Relaxed structures from a DFT study of Ru(C2H5)Cl3 adsorbed on Al-terminated RuAl(100)

They can include metastable forms and reference structures, such as a clean host or a free molecule. Learned potentials proposed many of the starting structures, and made any amorphous part.

A slab (Al48C2Cl3H5Ru37), relaxed in rev-vdW-DF2 with the first 48 atoms held:
95
Lattice="10.7907 0 0 -4.1503 9.9606 0 0 0 27.5" pbc="T T F"
Al 0 0 6
Al 4.15 0.83 6
Al 8.3 1.66 6
Al 1.66 2.49 6
Al 5.81 3.32 6
Al -0.83 4.15 6
Al 3.32 4.98 6
Al 7.471 5.81 6
Al 0.83 6.64 6
Al 4.98 7.471 6
Al -1.66 8.3 6
Al 2.49 9.131 6
Ru 2.075 0.415 7.496
Ru 6.225 1.245 7.496
Ru -0.415 2.075 7.496
Ru 3.735 2.905 7.496
Ru 7.886 3.735 7.496
Ru 1.245 4.565 7.496
Ru 5.395 5.395 7.496
Ru -1.245 6.225 7.496
Ru 2.905 7.056 7.496
Ru 7.055 7.886 7.496
Ru 0.415 8.716 7.496
Ru 4.565 9.546 7.496
Al 0 0 8.993
Al 4.15 0.83 8.993
Al 8.3 1.66 8.993
Al 1.66 2.49 8.993
Al 5.81 3.32 8.993
Al -0.83 4.15 8.993
Al 3.32 4.98 8.993
Al 7.471 5.81 8.993
Al 0.83 6.64 8.993
Al 4.98 7.471 8.993
Al -1.66 8.3 8.993
Al 2.49 9.131 8.993
Ru 2.075 0.415 10.489
Ru 6.225 1.245 10.489
Ru -0.415 2.075 10.489
Ru 3.735 2.905 10.489
Ru 7.886 3.735 10.489
Ru 1.245 4.565 10.489
Ru 5.395 5.395 10.489
Ru -1.245 6.225 10.489
Ru 2.905 7.056 10.489
Ru 7.055 7.886 10.489
Ru 0.415 8.716 10.489
Ru 4.565 9.546 10.489
Al 0.008 0.001 11.968
Al 4.146 0.82 11.972
Al 8.304 1.659 11.962
Al 1.659 2.509 11.996
Al 5.811 3.317 11.964
Al -0.809 4.161 11.993
Al 3.298 4.977 11.992
Al 7.475 5.814 11.968
Al 0.831 6.621 11.998
Al 4.972 7.47 11.966
Al -1.661 8.309 11.978
Al 2.489 9.121 11.969
Ru 6.233 1.239 13.517
Ru -0.401 2.087 13.505
Ru 3.728 2.904 13.51
Ru 7.895 3.735 13.502
Ru 5.387 5.393 13.499
Ru -1.236 6.219 13.546
Ru 2.894 7.035 13.543
Ru 7.049 7.89 13.518
Ru 0.418 8.701 13.52
Ru 4.566 9.545 13.505
Ru 2.069 0.444 13.554
Ru 1.244 4.575 13.607
Al 10.778 0.018 14.787
Al 4.158 0.829 14.783
Al 8.324 1.666 14.774
Al 5.81 3.324 14.767
Al 7.466 5.803 14.774
Al 4.965 7.462 14.781
Al -1.659 8.302 14.783
Al 2.494 9.112 14.784
Al -0.841 4.134 14.915
Al 3.339 4.962 14.916
Al 1.656 2.522 14.967
Al 0.825 6.652 14.961
Ru 1.327 4.195 16.816
Cl -1.043 3.8 17.167
Cl 3.662 4.751 17.169
Cl 0.826 6.656 17.226
H 0.96 1.464 17.334
H 2.73 1.824 17.333
C 1.723 2.244 17.492
H 1.351 4.075 18.727
C 1.582 2.94 18.822
H 0.725 2.588 19.413
H 2.507 2.95 19.413

A slab (Al48C2Cl3H5Ru37), relaxed in rev-vdW-DF2 with the first 48 atoms held:
95
Lattice="10.7907 0 0 -4.1503 9.9606 0 0 0 27.5" pbc="T T F"
Al 0 0 6
Al 4.15 0.83 6
Al 8.3 1.66 6
Al 1.66 2.49 6
Al 5.81 3.32 6
Al -0.83 4.15 6
Al 3.32 4.98 6
Al 7.471 5.81 6
Al 0.83 6.64 6
Al 4.98 7.471 6
Al -1.66 8.3 6
Al 2.49 9.131 6
Ru 2.075 0.415 7.496
Ru 6.225 1.245 7.496
Ru -0.415 2.075 7.496
Ru 3.735 2.905 7.496
Ru 7.886 3.735 7.496
Ru 1.245 4.565 7.496
Ru 5.395 5.395 7.496
Ru -1.245 6.225 7.496
Ru 2.905 7.056 7.496
Ru 7.055 7.886 7.496
Ru 0.415 8.716 7.496
Ru 4.565 9.546 7.496
Al 0 0 8.993
Al 4.15 0.83 8.993
Al 8.3 1.66 8.993
Al 1.66 2.49 8.993
Al 5.81 3.32 8.993
Al -0.83 4.15 8.993
Al 3.32 4.98 8.993
Al 7.471 5.81 8.993
Al 0.83 6.64 8.993
Al 4.98 7.471 8.993
Al -1.66 8.3 8.993
Al 2.49 9.131 8.993
Ru 2.075 0.415 10.489
Ru 6.225 1.245 10.489
Ru -0.415 2.075 10.489
Ru 3.735 2.905 10.489
Ru 7.886 3.735 10.489
Ru 1.245 4.565 10.489
Ru 5.395 5.395 10.489
Ru -1.245 6.225 10.489
Ru 2.905 7.056 10.489
Ru 7.055 7.886 10.489
Ru 0.415 8.716 10.489
Ru 4.565 9.546 10.489
Al 4.171 0.841 11.993
Al 8.278 1.657 11.992
Al 1.665 2.494 11.968
Al 5.812 3.301 11.998
Al -0.838 4.15 11.966
Al 3.32 4.988 11.978
Al 7.469 5.801 11.969
Al 0.838 6.642 11.967
Al 4.976 7.461 11.972
Al -1.657 8.3 11.962
Al 2.489 9.149 11.996
Al -4.149 9.958 11.964
Ru 2.085 0.415 13.501
Ru -0.424 2.073 13.499
Ru 3.744 2.899 13.546
Ru 7.874 3.714 13.544
Ru 1.238 4.569 13.518
Ru 5.398 5.381 13.521
Ru -1.245 6.224 13.505
Ru 7.063 7.88 13.517
Ru 0.429 8.727 13.504
Ru 4.558 9.544 13.51
Ru 6.224 1.254 13.607
Ru 2.9 7.084 13.554
Al 0 0.003 14.767
Al 1.656 2.483 14.774
Al -0.845 4.142 14.781
Al 3.321 4.982 14.783
Al 7.474 5.792 14.784
Al 0.817 6.659 14.787
Al 4.988 7.47 14.783
Al -1.637 8.306 14.774
Al 4.139 0.813 14.915
Al 8.319 1.641 14.917
Al 5.805 3.332 14.962
Al 2.486 9.162 14.967
Ru 6.306 0.871 16.817
Cl 3.937 0.477 17.166
Cl 8.642 1.428 17.171
Cl 5.806 3.333 17.227
H 1.797 8.097 17.327
H 3.564 8.468 17.335
C 2.554 8.882 17.49
H 6.33 0.745 18.733
C 2.403 9.57 18.823
H 1.541 9.215 19.403
H 3.323 9.57 19.424

A slab (Al48C2Cl3H5Ru37), relaxed in rev-vdW-DF2 with the first 48 atoms held:
95
Lattice="10.7907 0 0 -4.1503 9.9606 0 0 0 27.5" pbc="T T F"
Al 0 0 6
Al 4.15 0.83 6
Al 8.3 1.66 6
Al 1.66 2.49 6
Al 5.81 3.32 6
Al -0.83 4.15 6
Al 3.32 4.98 6
Al 7.471 5.81 6
Al 0.83 6.64 6
Al 4.98 7.471 6
Al -1.66 8.3 6
Al 2.49 9.131 6
Ru 2.075 0.415 7.496
Ru 6.225 1.245 7.496
Ru -0.415 2.075 7.496
Ru 3.735 2.905 7.496
Ru 7.886 3.735 7.496
Ru 1.245 4.565 7.496
Ru 5.395 5.395 7.496
Ru -1.245 6.225 7.496
Ru 2.905 7.056 7.496
Ru 7.055 7.886 7.496
Ru 0.415 8.716 7.496
Ru 4.565 9.546 7.496
Al 0 0 8.993
Al 4.15 0.83 8.993
Al 8.3 1.66 8.993
Al 1.66 2.49 8.993
Al 5.81 3.32 8.993
Al -0.83 4.15 8.993
Al 3.32 4.98 8.993
Al 7.471 5.81 8.993
Al 0.83 6.64 8.993
Al 4.98 7.471 8.993
Al -1.66 8.3 8.993
Al 2.49 9.131 8.993
Ru 2.075 0.415 10.489
Ru 6.225 1.245 10.489
Ru -0.415 2.075 10.489
Ru 3.735 2.905 10.489
Ru 7.886 3.735 10.489
Ru 1.245 4.565 10.489
Ru 5.395 5.395 10.489
Ru -1.245 6.225 10.489
Ru 2.905 7.056 10.489
Ru 7.055 7.886 10.489
Ru 0.415 8.716 10.489
Ru 4.565 9.546 10.489
Al 0.002 0 11.965
Al 4.151 0.843 11.992
Al 8.303 1.659 11.967
Al 1.675 2.499 11.991
Al 5.796 3.32 11.989
Al -0.828 4.151 11.971
Al 3.32 4.968 11.995
Al 7.463 5.809 11.968
Al 0.83 6.646 11.977
Al 4.98 7.462 11.97
Al -1.655 8.3 11.967
Al 2.486 9.124 11.971
Ru 2.093 0.429 13.505
Ru 6.213 1.251 13.511
Ru -0.403 2.075 13.511
Ru 7.873 3.732 13.508
Ru 1.254 4.554 13.547
Ru 5.384 5.37 13.544
Ru -1.252 6.228 13.52
Ru 2.907 7.046 13.521
Ru 7.058 7.886 13.511
Ru 0.407 8.741 13.546
Ru 4.571 9.542 13.524
Ru 3.738 2.914 13.57
Al 0.025 0.007 14.779
Al 8.297 1.666 14.774
Al -0.835 4.142 14.779
Al 7.453 5.801 14.785
Al 0.831 6.641 14.778
Al 4.983 7.45 14.784
Al -1.666 8.32 14.791
Al 2.493 9.137 14.78
Al 1.665 2.47 14.926
Al 5.819 3.295 14.946
Al 3.315 4.996 14.945
Al 4.152 0.853 14.976
Ru 3.864 2.497 16.782
H 1.558 9.157 16.991
Cl 1.503 2.12 17.177
Cl 6.162 3.138 17.211
Cl 3.331 4.96 17.193
H -0.809 9.852 17.501
C 4.173 0.61 17.629
C 1.335 9.836 17.842
H 6.338 0.555 17.97
H 3.932 1.174 18.574
H 1.283 9.176 18.725

A slab (Al48C2Cl3H5Ru37), relaxed in rev-vdW-DF2 with the first 48 atoms held:
95
Lattice="10.7907 0 0 -4.1503 9.9606 0 0 0 27.5" pbc="T T F"
Al 0 0 6
Al 4.15 0.83 6
Al 8.3 1.66 6
Al 1.66 2.49 6
Al 5.81 3.32 6
Al -0.83 4.15 6
Al 3.32 4.98 6
Al 7.471 5.81 6
Al 0.83 6.64 6
Al 4.98 7.471 6
Al -1.66 8.3 6
Al 2.49 9.131 6
Ru 2.075 0.415 7.496
Ru 6.225 1.245 7.496
Ru -0.415 2.075 7.496
Ru 3.735 2.905 7.496
Ru 7.886 3.735 7.496
Ru 1.245 4.565 7.496
Ru 5.395 5.395 7.496
Ru -1.245 6.225 7.496
Ru 2.905 7.056 7.496
Ru 7.055 7.886 7.496
Ru 0.415 8.716 7.496
Ru 4.565 9.546 7.496
Al 0 0 8.993
Al 4.15 0.83 8.993
Al 8.3 1.66 8.993
Al 1.66 2.49 8.993
Al 5.81 3.32 8.993
Al -0.83 4.15 8.993
Al 3.32 4.98 8.993
Al 7.471 5.81 8.993
Al 0.83 6.64 8.993
Al 4.98 7.471 8.993
Al -1.66 8.3 8.993
Al 2.49 9.131 8.993
Ru 2.075 0.415 10.489
Ru 6.225 1.245 10.489
Ru -0.415 2.075 10.489
Ru 3.735 2.905 10.489
Ru 7.886 3.735 10.489
Ru 1.245 4.565 10.489
Ru 5.395 5.395 10.489
Ru -1.245 6.225 10.489
Ru 2.905 7.056 10.489
Ru 7.055 7.886 10.489
Ru 0.415 8.716 10.489
Ru 4.565 9.546 10.489
Al 10.776 0 11.989
Al 4.152 0.831 11.971
Al 8.3 1.648 11.995
Al 1.653 2.489 11.968
Al 5.81 3.326 11.977
Al -0.83 4.142 11.97
Al 3.326 4.98 11.967
Al 7.467 5.804 11.971
Al 0.832 6.641 11.965
Al 4.981 7.483 11.991
Al -1.657 8.299 11.967
Al 2.505 9.139 11.991
Ru 2.063 0.412 13.508
Ru 6.235 1.233 13.547
Ru -0.426 2.049 13.543
Ru 3.728 2.908 13.52
Ru 7.887 3.726 13.52
Ru 1.247 4.566 13.511
Ru 5.388 5.421 13.546
Ru -1.239 6.221 13.524
Ru 2.923 7.07 13.505
Ru 7.043 7.891 13.51
Ru 0.427 8.715 13.511
Ru 4.568 9.554 13.57
Al 4.146 0.822 14.779
Al 1.643 2.481 14.785
Al 5.811 3.321 14.778
Al -0.828 4.13 14.784
Al 3.314 5 14.791
Al 7.473 5.816 14.779
Al 0.855 6.648 14.779
Al -1.664 8.307 14.774
Al 8.296 1.676 14.945
Al 2.495 9.111 14.926
Al 6.65 9.936 14.945
Al 4.982 7.493 14.976
Ru 4.697 9.139 16.781
H 6.542 5.829 16.991
Cl 8.312 1.64 17.192
Cl 2.337 8.759 17.177
Cl -3.796 9.781 17.211
H 4.178 6.53 17.498
C 5.01 7.25 17.624
C 6.323 6.516 17.837
H 7.177 7.195 17.957
H 4.77 7.814 18.569
H 6.272 5.864 18.726
